Relaxed structures from a DFT study of these cases:
- the reaction Y* + 3 HCl(g) + CO(g) → Y vacancy holding 3 H + YCl3(CO)(g) at a top Y atom (originally bonded to 5 O) on bare bixbyite Y2O3(111)
- the etch reaction 1/2 Y2O3(s) + 3 HCl(g) + CO(g) → YCl3(CO)(g) + 1.5 H2O(g) of bulk Y2O3 (Ia-3)
- a top Y atom (originally bonded to 5 O) carrying 3 Cl (the surface has 3 H on its O atoms) on bare bixbyite Y2O3(111)

They can include metastable forms and reference structures, such as a clean host or a free molecule. Learned potentials proposed many of the starting structures, and made any amorphous part.

A slab (3 Cl, 3 H, 72 O and 48 Y atoms), relaxed in r2SCAN+rVV10 with the first 40 atoms held:
126
Lattice="14.9658 0 0 -7.4829 12.9608 0 0 0 27.5" pbc="T T F"
O -0.028 6.558 6
O -1.793 9.699 6
O 1.81 9.658 6
O 3.585 6.307 6.317
O -3.818 6.697 6.316
O 0.222 12.912 6.317
O 9.199 3.11 6.449
O 7.665 6.412 6.45
O 10.955 0.029 6.457
O 5.573 3.434 6.451
O 2.027 3.454 6.459
O 9.457 9.473 6.458
Y -0.003 8.639 6.75
Y 7.278 2.026 6.811
Y 9.565 5.29 6.811
Y 5.596 5.64 6.811
Y -1.866 5.791 6.893
Y 3.394 8.45 6.894
Y -1.538 11.675 6.894
Y 11.103 2.109 7.04
Y 3.754 2.286 7.041
Y 1.62 5.534 7.039
Y 7.582 8.562 7.041
Y -3.504 8.785 7.039
Y 1.873 11.597 7.039
Y 0.318 2.337 7.259
Y -5.621 11.512 7.259
Y 5.294 12.068 7.259
O 1.976 0.774 7.368
O 13.301 1.325 7.368
O 7.161 10.857 7.368
O 5.379 0.816 7.641
O 11.563 4.25 7.64
O 5.496 7.889 7.642
O -0.355 4.382 7.806
O 3.86 10.463 7.805
O -3.515 11.071 7.805
O -1.696 7.598 8.076
O 1.743 7.694 8.076
O -0.058 10.624 8.076
O 7.571 2.292 8.998
O 5.69 5.29 8.967
O 9.214 5.385 8.986
O 10.987 1.912 9.235
O 3.601 2.482 9.203
O 7.833 8.56 9.206
O 1.964 5.147 9.347
O -4.053 8.65 9.353
O -5.804 11.647 9.435
O 5.528 12.15 9.441
O 2.06 12.152 9.368
O 0.254 2.09 9.462
Y 2.141 0.881 9.81
Y 10.991 4.147 9.828
Y 5.861 7.42 9.803
Y 7.181 10.657 9.798
Y 5.609 1.338 9.863
Y 13.087 1.371 9.923
Y -0.006 4.323 9.997
Y -3.739 10.8 10.004
Y 3.733 10.779 9.992
Y 7.464 4.31 10.05
Y 3.924 4.496 10.186
Y 1.804 7.294 10.2
Y 9.384 7.281 10.225
Y -2.13 7.77 10.166
Y 0.309 10.925 10.21
Y 9.094 1.183 10.269
O -0.3 6.524 10.608
O 5.482 9.429 10.642
O 2.011 9.484 10.637
O -1.711 9.931 10.563
O 12.947 3.482 10.721
O -3.448 12.944 10.689
O 7.191 0.023 10.816
O 11.361 6.154 10.804
O 3.912 6.767 10.75
O 5.666 3.304 10.975
O 7.458 6.358 11.068
O 9.27 3.439 11.19
O 1.664 1.021 11.945
O 7.514 10.975 11.953
O 13.052 0.92 12.142
O 0.339 4.235 12.234
O -3.998 10.506 12.213
O 3.82 11.134 12.161
O 9.583 0.857 12.418
O 3.328 4.384 12.354
O 9.586 7.76 12.431
O 0.24 10.68 12.545
O 1.609 7.399 12.706
O -1.963 7.847 12.673
Y -1.87 10.066 12.749
Y -0.286 6.314 12.776
Y -3.64 6.417 12.94
Y 3.753 6.553 12.921
Y 2.215 9.667 12.923
Y 5.631 9.869 12.863
O 7.09 2.097 12.953
Y -1.505 3.113 12.957
Y -3.953 12.807 12.989
Y 1.902 2.839 13.128
Y 9.028 9.915 13.122
Y -0.05 12.89 13.135
Y 0.042 0.028 13.192
Y 5.365 3.405 13.189
O 5.672 5.659 13.225
Y 7.617 6.591 13.263
Y 9.003 2.843 13.352
Y 3.819 12.887 13.369
O 4.051 8.593 13.505
O -2.006 5.155 13.555
O -1.992 12.07 13.584
O 3.813 1.938 13.682
O 7.267 8.656 13.708
O 9.581 5.203 13.777
O 0.066 2.053 14.021
O -5.72 11.897 14.005
O 5.765 11.804 14.257
O 2.502 11.344 14.444
Cl 11.442 2.41 14.699
H 9.458 5.051 14.725
H 5.807 11.602 15.197
H 2.028 11.694 15.207
Cl 7.311 4.233 15.256
Cl 8.507 0.85 15.461

A slab (3 Cl, 3 H, 72 O and 48 Y atoms), relaxed in r2SCAN+rVV10 with the first 40 atoms held:
126
Lattice="14.9658 0 0 -7.4829 12.9608 0 0 0 27.5" pbc="T T F"
O -0.028 6.558 6
O -1.793 9.699 6
O 1.81 9.658 6
O 3.585 6.307 6.317
O -3.818 6.697 6.316
O 0.222 12.912 6.317
O 9.199 3.11 6.449
O 7.665 6.412 6.45
O 10.955 0.029 6.457
O 5.573 3.434 6.451
O 2.027 3.454 6.459
O 9.457 9.473 6.458
Y -0.003 8.639 6.75
Y 7.278 2.026 6.811
Y 9.565 5.29 6.811
Y 5.596 5.64 6.811
Y -1.866 5.791 6.893
Y 3.394 8.45 6.894
Y -1.538 11.675 6.894
Y 11.103 2.109 7.04
Y 3.754 2.286 7.041
Y 1.62 5.534 7.039
Y 7.582 8.562 7.041
Y -3.504 8.785 7.039
Y 1.873 11.597 7.039
Y 0.318 2.337 7.259
Y -5.621 11.512 7.259
Y 5.294 12.068 7.259
O 1.976 0.774 7.368
O 13.301 1.325 7.368
O 7.161 10.857 7.368
O 5.379 0.816 7.641
O 11.563 4.25 7.64
O 5.496 7.889 7.642
O -0.355 4.382 7.806
O 3.86 10.463 7.805
O -3.515 11.071 7.805
O -1.696 7.598 8.076
O 1.743 7.694 8.076
O -0.058 10.624 8.076
O 7.549 2.293 8.989
O 5.675 5.291 8.971
O 9.196 5.396 8.985
O 11.004 1.899 9.225
O 3.607 2.488 9.207
O 7.825 8.549 9.21
O 1.97 5.155 9.357
O -4.065 8.65 9.353
O -5.802 11.647 9.435
O 2.064 12.142 9.365
O 5.534 12.148 9.442
O 0.26 2.096 9.461
Y 2.143 0.88 9.806
Y 10.987 4.142 9.829
Y 5.854 7.43 9.797
Y 7.183 10.659 9.803
Y 5.616 1.338 9.859
Y 13.091 1.372 9.921
Y -0.01 4.328 9.997
Y 7.477 4.294 10.047
Y -3.732 10.8 10.004
Y 3.736 10.787 9.997
Y 3.93 4.494 10.189
Y 1.79 7.303 10.187
Y 9.39 7.281 10.215
Y -2.146 7.764 10.186
Y 0.311 10.932 10.211
Y 9.103 1.192 10.276
O -0.296 6.534 10.605
O 2.018 9.481 10.645
O -1.709 9.933 10.563
O -2.011 3.485 10.723
O 5.488 9.428 10.65
O -3.445 12.948 10.679
O 7.194 0.03 10.813
O 11.349 6.149 10.789
O 3.913 6.764 10.79
O 5.669 3.319 11.002
O 9.268 3.376 11.098
O 7.389 6.346 11.111
O 1.678 1.038 11.941
O 7.52 10.989 11.955
O 13.076 0.926 12.141
O 0.367 4.25 12.231
O -3.981 10.53 12.216
O 3.837 11.135 12.169
O 9.609 0.866 12.411
O 3.408 4.403 12.398
O 9.598 7.814 12.403
O 0.254 10.69 12.544
O 1.596 7.406 12.74
O -1.983 7.845 12.655
Y -0.329 6.333 12.779
Y -1.856 10.067 12.751
Y 3.644 6.594 12.924
Y 2.225 9.707 12.931
Y 5.656 9.867 12.877
O 7.131 2.122 12.951
Y -1.488 3.114 12.955
Y 11.246 6.317 12.96
Y -3.937 12.795 12.977
Y 1.911 2.849 13.121
Y 9.042 9.943 13.13
Y -0.009 12.922 13.137
Y 0.051 0.04 13.193
Y 5.374 3.31 13.216
Y 7.816 6.617 13.23
Y 9.051 2.969 13.363
O 9.467 5.165 13.422
Y 3.825 12.908 13.368
O 4.055 8.593 13.507
O -2.001 5.144 13.55
O 5.621 5.739 13.627
O -1.967 12.091 13.568
O 3.825 1.923 13.686
O 7.312 8.678 13.728
O 0.096 2.067 14.021
O -5.705 11.922 14.007
O 5.784 11.809 14.257
O 2.515 11.361 14.452
H 5.856 5.577 14.559
Cl 11.473 2.416 14.693
H 5.825 11.616 15.198
H 2.036 11.732 15.203
Cl 7.212 4.14 15.338
Cl 8.535 0.864 15.467

A slab (3 Cl, 3 H, 72 O and 48 Y atoms), relaxed in r2SCAN+rVV10 with the first 40 atoms held:
126
Lattice="14.9658 0 0 -7.4829 12.9608 0 0 0 27.5" pbc="T T F"
O -0.028 6.558 6
O -1.793 9.699 6
O 1.81 9.658 6
O 3.585 6.307 6.317
O -3.818 6.697 6.316
O 0.222 12.912 6.317
O 9.199 3.11 6.449
O 7.665 6.412 6.45
O 10.955 0.029 6.457
O 5.573 3.434 6.451
O 2.027 3.454 6.459
O 9.457 9.473 6.458
Y -0.003 8.639 6.75
Y 7.278 2.026 6.811
Y 9.565 5.29 6.811
Y 5.596 5.64 6.811
Y -1.866 5.791 6.893
Y 3.394 8.45 6.894
Y -1.538 11.675 6.894
Y 11.103 2.109 7.04
Y 3.754 2.286 7.041
Y 1.62 5.534 7.039
Y 7.582 8.562 7.041
Y -3.504 8.785 7.039
Y 1.873 11.597 7.039
Y 0.318 2.337 7.259
Y -5.621 11.512 7.259
Y 5.294 12.068 7.259
O 1.976 0.774 7.368
O 13.301 1.325 7.368
O 7.161 10.857 7.368
O 5.379 0.816 7.641
O 11.563 4.25 7.64
O 5.496 7.889 7.642
O -0.355 4.382 7.806
O 3.86 10.463 7.805
O -3.515 11.071 7.805
O -1.696 7.598 8.076
O 1.743 7.694 8.076
O -0.058 10.624 8.076
O 7.552 2.278 8.993
O 5.656 5.273 8.979
O 9.21 5.382 8.973
O 10.991 1.914 9.229
O 3.64 2.486 9.221
O 7.826 8.571 9.203
O -4.06 8.656 9.338
O 1.979 5.129 9.363
O -5.805 11.67 9.435
O 2.048 12.143 9.365
O 5.521 12.156 9.443
O 0.268 2.095 9.469
Y 2.148 0.895 9.826
Y 10.979 4.153 9.822
Y 5.855 7.443 9.822
Y 7.175 10.662 9.818
Y 5.635 1.321 9.86
Y 13.085 1.383 9.908
Y -0.016 4.327 9.994
Y 7.48 4.328 10.01
Y -3.754 10.79 9.986
Y 3.731 10.772 9.996
Y 3.927 4.495 10.202
Y 1.786 7.293 10.197
Y 9.382 7.292 10.221
Y -2.15 7.763 10.177
Y 0.298 10.932 10.199
Y 9.112 1.183 10.293
O -1.735 9.942 10.549
O -0.31 6.516 10.6
O 1.989 9.473 10.62
O -2.02 3.511 10.701
O 5.476 9.443 10.664
O -3.433 12.94 10.678
O 11.344 6.156 10.783
O 3.89 6.76 10.764
O 7.221 0.05 10.897
O 7.458 6.365 11.028
O 5.731 3.282 11.072
O 9.212 3.372 11.124
O 7.556 10.993 11.949
O 1.798 1.102 11.997
O 13.041 0.998 12.099
O 3.724 11.131 12.15
O 0.341 4.233 12.244
O -3.996 10.57 12.219
O 3.365 4.34 12.441
O 9.61 7.851 12.391
O 9.561 0.937 12.463
O 0.207 10.613 12.499
O -1.98 7.857 12.644
O 1.594 7.392 12.691
Y -1.889 10.064 12.737
Y -0.337 6.342 12.772
Y -1.543 3.126 12.943
Y 3.734 6.633 12.93
Y 2.195 9.673 12.898
Y -3.949 12.726 12.933
Y 11.228 6.36 12.953
Y 5.642 9.946 12.96
Y 9.016 9.922 13.15
Y 1.801 2.873 13.171
Y 5.364 3.629 13.189
O 5.675 5.75 13.154
Y 7.71 6.589 13.237
Y 0.163 12.729 13.21
O 6.992 2.046 13.304
Y 9.121 3.029 13.347
Y 7.437 12.936 13.287
O 9.484 5.168 13.372
Y 3.922 12.876 13.365
O -2.024 5.162 13.543
O 4.007 8.638 13.562
O -1.945 12.109 13.576
O 7.293 8.67 13.713
O 0.022 2.073 14.035
O -5.68 11.933 14.01
O 3.82 2.004 14.062
O 5.721 11.85 14.053
H 7.015 1.944 14.283
O 2.132 11.548 14.284
Cl 11.411 2.421 14.711
H 4.069 1.698 14.942
Cl 7.233 4.313 15.215
H 1.941 11.757 15.206
Cl 8.282 0.924 15.653

A slab (3 Cl, 3 H, 72 O and 48 Y atoms), relaxed in r2SCAN+rVV10 with the first 40 atoms held:
126
Lattice="14.9658 0 0 -7.4829 12.9608 0 0 0 27.5" pbc="T T F"
O -0.028 6.558 6
O -1.793 9.699 6
O 1.81 9.658 6
O 3.585 6.307 6.317
O -3.818 6.697 6.316
O 0.222 12.912 6.317
O 9.199 3.11 6.449
O 7.665 6.412 6.45
O 10.955 0.029 6.457
O 5.573 3.434 6.451
O 2.027 3.454 6.459
O 9.457 9.473 6.458
Y -0.003 8.639 6.75
Y 7.278 2.026 6.811
Y 9.565 5.29 6.811
Y 5.596 5.64 6.811
Y -1.866 5.791 6.893
Y 3.394 8.45 6.894
Y -1.538 11.675 6.894
Y 11.103 2.109 7.04
Y 3.754 2.286 7.041
Y 1.62 5.534 7.039
Y 7.582 8.562 7.041
Y -3.504 8.785 7.039
Y 1.873 11.597 7.039
Y 0.318 2.337 7.259
Y -5.621 11.512 7.259
Y 5.294 12.068 7.259
O 1.976 0.774 7.368
O 13.301 1.325 7.368
O 7.161 10.857 7.368
O 5.379 0.816 7.641
O 11.563 4.25 7.64
O 5.496 7.889 7.642
O -0.355 4.382 7.806
O 3.86 10.463 7.805
O -3.515 11.071 7.805
O -1.696 7.598 8.076
O 1.743 7.694 8.076
O -0.058 10.624 8.076
O 7.571 2.291 8.999
O 5.673 5.288 8.975
O 9.215 5.389 8.98
O 10.983 1.921 9.235
O 3.614 2.48 9.209
O 7.83 8.563 9.206
O -4.055 8.649 9.344
O 1.97 5.137 9.358
O -5.803 11.661 9.434
O 2.055 12.152 9.365
O 5.522 12.155 9.443
O 0.263 2.092 9.47
Y 2.144 0.892 9.82
Y 10.988 4.15 9.826
Y 5.853 7.436 9.817
Y 7.172 10.659 9.812
Y 5.632 1.326 9.863
Y 13.082 1.379 9.919
Y -0.01 4.322 9.993
Y 7.473 4.318 10.032
Y -3.749 10.79 9.984
Y 3.729 10.773 10
Y 3.927 4.487 10.201
Y 1.799 7.292 10.2
Y 9.38 7.286 10.217
Y -2.133 7.77 10.164
Y 0.303 10.93 10.206
Y 9.105 1.177 10.289
O -0.306 6.518 10.609
O 1.991 9.471 10.627
O -1.73 9.931 10.556
O -2.016 3.512 10.705
O 5.475 9.44 10.651
O -3.44 12.933 10.68
O 7.204 0.026 10.835
O 11.355 6.162 10.803
O 3.899 6.749 10.77
O 5.682 3.302 10.99
O 7.466 6.363 11.054
O 9.258 3.455 11.192
O 7.555 10.969 11.944
O 1.782 1.081 11.995
O 13.055 0.989 12.104
O 0.349 4.225 12.247
O -4.008 10.53 12.213
O 3.735 11.118 12.155
O 9.586 0.884 12.433
O 3.378 4.299 12.429
O 9.587 7.77 12.426
O 0.203 10.652 12.513
O 1.608 7.375 12.698
O -1.97 7.857 12.674
Y -1.872 10.076 12.744
Y -0.3 6.321 12.774
Y -1.539 3.108 12.949
Y -3.646 6.419 12.938
Y 3.748 6.581 12.935
Y 2.193 9.675 12.914
Y 5.621 9.944 12.944
Y -3.988 12.705 12.921
O 7.073 2.081 13.002
Y 9.007 9.905 13.143
Y 1.82 2.859 13.166
Y 5.446 3.498 13.174
O 5.687 5.681 13.162
Y 0.045 12.85 13.189
Y 7.639 6.616 13.251
Y 7.425 12.929 13.284
Y 9.012 2.826 13.358
Y 3.905 12.845 13.409
O -2.013 5.163 13.546
O 4.017 8.603 13.537
O -1.996 12.107 13.581
O 7.268 8.651 13.715
O 9.579 5.21 13.791
O 3.832 1.946 14.037
O 0.031 2.064 14.036
O -5.7 11.894 14.011
O 5.727 11.832 14.056
O 2.219 11.483 14.331
Cl 11.431 2.418 14.707
H 9.467 5.059 14.74
H 4.121 1.627 14.9
H 1.945 11.745 15.216
Cl 7.255 4.302 15.251
Cl 8.413 0.966 15.542

A slab (3 Cl, 3 H, 72 O and 48 Y atoms), relaxed in r2SCAN+rVV10 with the first 40 atoms held:
126
Lattice="14.9658 0 0 -7.4829 12.9608 0 0 0 27.5" pbc="T T F"
O -0.028 6.558 6
O -1.793 9.699 6
O 1.81 9.658 6
O 3.585 6.307 6.317
O -3.818 6.697 6.316
O 0.222 12.912 6.317
O 9.199 3.11 6.449
O 7.665 6.412 6.45
O 10.955 0.029 6.457
O 5.573 3.434 6.451
O 2.027 3.454 6.459
O 9.457 9.473 6.458
Y -0.003 8.639 6.75
Y 7.278 2.026 6.811
Y 9.565 5.29 6.811
Y 5.596 5.64 6.811
Y -1.866 5.791 6.893
Y 3.394 8.45 6.894
Y -1.538 11.675 6.894
Y 11.103 2.109 7.04
Y 3.754 2.286 7.041
Y 1.62 5.534 7.039
Y 7.582 8.562 7.041
Y -3.504 8.785 7.039
Y 1.873 11.597 7.039
Y 0.318 2.337 7.259
Y -5.621 11.512 7.259
Y 5.294 12.068 7.259
O 1.976 0.774 7.368
O 13.301 1.325 7.368
O 7.161 10.857 7.368
O 5.379 0.816 7.641
O 11.563 4.25 7.64
O 5.496 7.889 7.642
O -0.355 4.382 7.806
O 3.86 10.463 7.805
O -3.515 11.071 7.805
O -1.696 7.598 8.076
O 1.743 7.694 8.076
O -0.058 10.624 8.076
O 7.583 2.277 8.999
O 5.688 5.279 8.962
O 9.205 5.373 8.993
O 10.982 1.932 9.237
O 3.614 2.475 9.201
O 7.825 8.56 9.208
O 1.992 5.138 9.336
O -4.069 8.64 9.353
O -5.805 11.665 9.422
O 2.043 12.131 9.376
O 0.264 2.094 9.458
O 5.535 12.151 9.458
Y 2.135 0.877 9.799
Y 5.63 1.316 9.84
Y 5.843 7.45 9.79
Y 13.081 1.389 9.895
Y 11.003 4.188 9.861
Y 7.207 10.657 9.86
Y 0.005 4.324 9.983
Y 7.465 4.301 10.039
Y -3.755 10.787 9.992
Y 3.73 10.77 10.007
Y 3.933 4.484 10.17
Y 1.832 7.277 10.202
Y 9.378 7.266 10.213
Y -2.126 7.759 10.18
Y 0.259 10.899 10.246
Y 9.11 1.148 10.257
O -0.257 6.509 10.568
O 1.985 9.462 10.644
O -1.773 9.942 10.596
O 4.053 0 10.667
O -2.008 3.512 10.698
O 5.497 9.45 10.672
O 3.951 6.739 10.801
O 7.204 0.029 10.878
O 11.33 6.201 10.889
O 5.686 3.268 10.982
O 7.361 6.342 11.063
O 9.271 3.451 11.216
O 1.671 0.963 11.949
O 7.657 10.935 12.018
O 13.047 0.984 12.091
O 0.327 4.221 12.227
O -4.083 10.623 12.182
O 3.735 11.096 12.169
O 3.345 4.356 12.34
O 9.593 0.832 12.406
O 9.455 7.707 12.377
O -1.846 7.837 12.513
O 0.16 10.595 12.564
Y -0.273 6.303 12.742
O 1.661 7.332 12.717
Y -2.002 10.034 12.846
Y -1.542 3.153 12.941
Y 2.191 9.635 12.916
Y -3.9 12.843 12.887
Y 3.781 6.528 12.969
Y 5.654 9.955 12.95
Y 1.854 2.803 13.102
Y 5.31 3.339 13.147
Y -3.595 6.702 13.105
Y 14.834 0.004 13.153
O 7.117 2.142 13.161
Y 7.507 6.694 13.209
Y 0.044 12.794 13.212
Y 9.098 2.725 13.316
Y 9.161 9.747 13.255
Y 3.899 12.816 13.422
O -2.061 5.224 13.533
O 4.063 8.575 13.514
O 5.701 5.508 13.567
O -1.985 12.107 13.576
O 3.765 1.913 13.71
O 7.271 8.685 13.786
O 0.028 2.042 13.991
O 5.73 11.845 14.056
O -5.68 11.934 14.239
O -3.792 8.8 14.339
O 2.185 11.48 14.33
Cl 9.364 5.24 14.563
Cl 11.49 2.364 14.708
H 1.952 11.709 15.236
H -5.616 12.125 15.18
H -3.672 8.815 15.293
Cl 8.488 1.023 15.563

A slab (3 Cl, 3 H, 72 O and 48 Y atoms), relaxed in r2SCAN+rVV10 with the first 40 atoms held:
126
Lattice="14.9658 0 0 -7.4829 12.9608 0 0 0 27.5" pbc="T T F"
O -0.028 6.558 6
O -1.793 9.699 6
O 1.81 9.658 6
O 3.585 6.307 6.317
O -3.818 6.697 6.316
O 0.222 12.912 6.317
O 9.199 3.11 6.449
O 7.665 6.412 6.45
O 10.955 0.029 6.457
O 5.573 3.434 6.451
O 2.027 3.454 6.459
O 9.457 9.473 6.458
Y -0.003 8.639 6.75
Y 7.278 2.026 6.811
Y 9.565 5.29 6.811
Y 5.596 5.64 6.811
Y -1.866 5.791 6.893
Y 3.394 8.45 6.894
Y -1.538 11.675 6.894
Y 11.103 2.109 7.04
Y 3.754 2.286 7.041
Y 1.62 5.534 7.039
Y 7.582 8.562 7.041
Y -3.504 8.785 7.039
Y 1.873 11.597 7.039
Y 0.318 2.337 7.259
Y -5.621 11.512 7.259
Y 5.294 12.068 7.259
O 1.976 0.774 7.368
O 13.301 1.325 7.368
O 7.161 10.857 7.368
O 5.379 0.816 7.641
O 11.563 4.25 7.64
O 5.496 7.889 7.642
O -0.355 4.382 7.806
O 3.86 10.463 7.805
O -3.515 11.071 7.805
O -1.696 7.598 8.076
O 1.743 7.694 8.076
O -0.058 10.624 8.076
O 7.592 2.265 9.005
O 5.695 5.255 8.968
O 9.212 5.387 8.994
O 10.965 1.945 9.237
O 3.669 2.468 9.222
O 7.808 8.556 9.22
O 2.013 5.124 9.323
O 0.254 2.079 9.448
O -4.057 8.634 9.361
O -5.809 11.677 9.435
O 2.025 12.154 9.37
O 5.52 12.155 9.453
Y 5.603 1.297 9.849
Y 11.044 4.227 9.819
Y 5.806 7.451 9.818
Y 2.129 0.894 9.881
Y 13.086 1.391 9.889
Y 7.202 10.658 9.868
Y 0.011 4.317 9.984
Y 7.465 4.337 9.999
Y -3.756 10.787 10.002
Y 3.734 10.778 9.99
Y 9.108 1.154 10.228
Y 3.926 4.495 10.16
Y 1.827 7.273 10.215
Y 9.382 7.292 10.249
Y -2.085 7.735 10.204
Y 0.251 10.873 10.212
O -0.247 6.462 10.6
O 1.981 9.496 10.587
O -1.758 9.926 10.599
O -2.021 3.508 10.666
O 5.456 9.451 10.67
O -3.43 12.959 10.695
O 3.926 6.711 10.844
O 7.227 0.034 10.944
O 11.339 6.208 10.893
O 5.852 3.188 11.128
O 7.34 6.331 11.07
O 9.29 3.496 11.209
O 1.679 1.059 12.011
O 7.579 10.924 12.001
O 12.932 1.017 12.087
O 0.294 4.144 12.172
O -4.06 10.578 12.166
O 3.681 11.12 12.164
O 3.384 4.294 12.254
O 9.444 7.68 12.414
O 9.494 0.952 12.475
O 1.611 7.466 12.531
O 0.165 10.549 12.549
O -1.776 7.806 12.554
Y -0.171 6.207 12.846
Y 2.185 9.612 12.849
Y -1.53 3.12 12.922
Y -2.054 9.999 12.86
Y 5.634 9.944 12.956
Y -3.992 12.854 13.001
Y 3.572 6.471 13.109
Y -3.564 6.733 13.112
Y 0.084 12.599 13.141
Y 9.401 2.907 13.205
Y 5.17 3.453 13.168
Y 7.462 6.74 13.218
Y 1.818 2.963 13.313
Y 9.153 9.865 13.309
Y 7.502 12.921 13.284
Y 3.975 12.844 13.353
O -2.098 5.168 13.521
O 3.996 8.563 13.542
O 5.615 5.557 13.606
O -1.943 12.102 13.579
O 3.763 1.972 13.791
O 7.241 8.715 13.799
O -0.031 2.053 14.042
O 5.7 11.842 14.056
O -5.682 11.922 14.068
O 1.784 5.26 14.334
O -3.735 8.82 14.338
O 2.007 11.726 14.351
Cl 7.256 2.155 14.552
Cl 9.349 5.281 14.601
Cl 11.416 2.31 14.811
H 1.683 5.338 15.287
H -3.632 8.874 15.292
H 1.992 11.611 15.306

A slab (1 C, 3 Cl, 3 H, 73 O and 48 Y atoms), relaxed in r2SCAN+rVV10 with the first 40 atoms held:
128
Lattice="14.9658 0 0 -7.4829 12.9608 0 0 0 27.5" pbc="T T F"
O -0.028 6.558 6
O -1.793 9.699 6
O 1.81 9.658 6
O 3.585 6.307 6.317
O -3.818 6.697 6.316
O 0.222 12.912 6.317
O 9.199 3.11 6.449
O 7.665 6.412 6.45
O 10.955 0.029 6.457
O 5.573 3.434 6.451
O 2.027 3.454 6.459
O 9.457 9.473 6.458
Y -0.003 8.639 6.75
Y 7.278 2.026 6.811
Y 9.565 5.29 6.811
Y 5.596 5.64 6.811
Y -1.866 5.791 6.893
Y 3.394 8.45 6.894
Y -1.538 11.675 6.894
Y 11.103 2.109 7.04
Y 3.754 2.286 7.041
Y 1.62 5.534 7.039
Y 7.582 8.562 7.041
Y -3.504 8.785 7.039
Y 1.873 11.597 7.039
Y 0.318 2.337 7.259
Y -5.621 11.512 7.259
Y 5.294 12.068 7.259
O 1.976 0.774 7.368
O 13.301 1.325 7.368
O 7.161 10.857 7.368
O 5.379 0.816 7.641
O 11.563 4.25 7.64
O 5.496 7.889 7.642
O -0.355 4.382 7.806
O 3.86 10.463 7.805
O -3.515 11.071 7.805
O -1.696 7.598 8.076
O 1.743 7.694 8.076
O -0.058 10.624 8.076
O 7.572 2.273 8.99
O 5.671 5.268 8.971
O 9.208 5.398 8.971
O 10.983 1.92 9.224
O 3.651 2.468 9.218
O 7.816 8.564 9.206
O -4.053 8.645 9.348
O 1.987 5.135 9.354
O -5.803 11.671 9.442
O 2.04 12.161 9.369
O 5.52 12.157 9.438
O 0.264 2.093 9.464
Y 5.631 1.3 9.841
Y 11.003 4.169 9.801
Y 5.816 7.443 9.823
Y 7.174 10.662 9.812
Y 2.14 0.908 9.866
Y 13.088 1.386 9.887
Y -0.011 4.338 9.999
Y 7.48 4.328 9.98
Y -3.754 10.783 9.991
Y 3.728 10.781 9.99
Y 3.919 4.485 10.177
Y 1.813 7.286 10.238
Y 9.378 7.303 10.211
Y -2.122 7.74 10.201
Y 0.295 10.938 10.208
Y 9.115 1.186 10.291
O -0.299 6.503 10.65
O 1.985 9.496 10.598
O -1.727 9.925 10.567
O -2.026 3.506 10.672
O 5.466 9.449 10.651
O -3.432 12.933 10.677
O 11.325 6.159 10.813
O 7.225 0.077 10.927
O 3.925 6.702 10.857
O 7.4 6.352 11.043
O 5.794 3.239 11.065
O 9.255 3.422 11.117
O 7.552 10.984 11.94
O 1.806 1.134 12.038
O 13.012 0.989 12.075
O 0.309 4.195 12.214
O -4 10.556 12.225
O 3.718 11.116 12.15
O 3.406 4.242 12.323
O 9.57 7.842 12.374
O 9.544 0.964 12.486
O 0.215 10.637 12.52
O 1.612 7.444 12.568
O -1.976 7.839 12.709
Y -1.888 10.063 12.751
Y -1.548 3.106 12.913
Y -0.268 6.285 12.878
Y 2.199 9.647 12.879
Y 5.625 9.937 12.948
Y -3.981 12.74 12.93
Y 11.219 6.387 12.976
Y 5.308 3.516 13.135
Y 3.653 6.523 13.092
Y 9.007 9.93 13.148
Y 7.66 6.641 13.196
Y 0.152 12.735 13.244
Y 1.772 2.973 13.294
Y 9.254 3.072 13.275
Y 7.447 12.948 13.273
Y 3.937 12.858 13.353
O -2.083 5.126 13.494
O 5.712 5.563 13.544
O 4.016 8.575 13.531
O -1.95 12.144 13.513
O 7.17 2.311 13.647
O 9.369 5.237 13.582
O 7.275 8.686 13.723
O -0.023 2.052 14.026
O 5.72 11.843 14.037
O -5.695 11.923 14.015
O 3.828 1.96 14.078
O 2.128 11.6 14.286
H 7.196 1.976 14.579
Cl 11.429 2.36 14.752
Cl 1.775 5.322 14.913
H 4.043 1.679 14.975
H 1.919 11.727 15.219
Cl 7.753 0.555 15.902
C 8.786 3.577 15.963
O 8.761 3.968 17.018

A molecule (1 C, 3 Cl, 1 O and 1 Y atoms), relaxed in r2SCAN+rVV10:
6
pbc="F F F"
Y -0.368 -0.77 0.623
Cl -1.109 -1.998 -1.365
Cl -1.866 0.846 1.697
Cl 1.891 -1.12 1.508
C 0.532 1.113 -0.902
O 0.919 1.93 -1.563
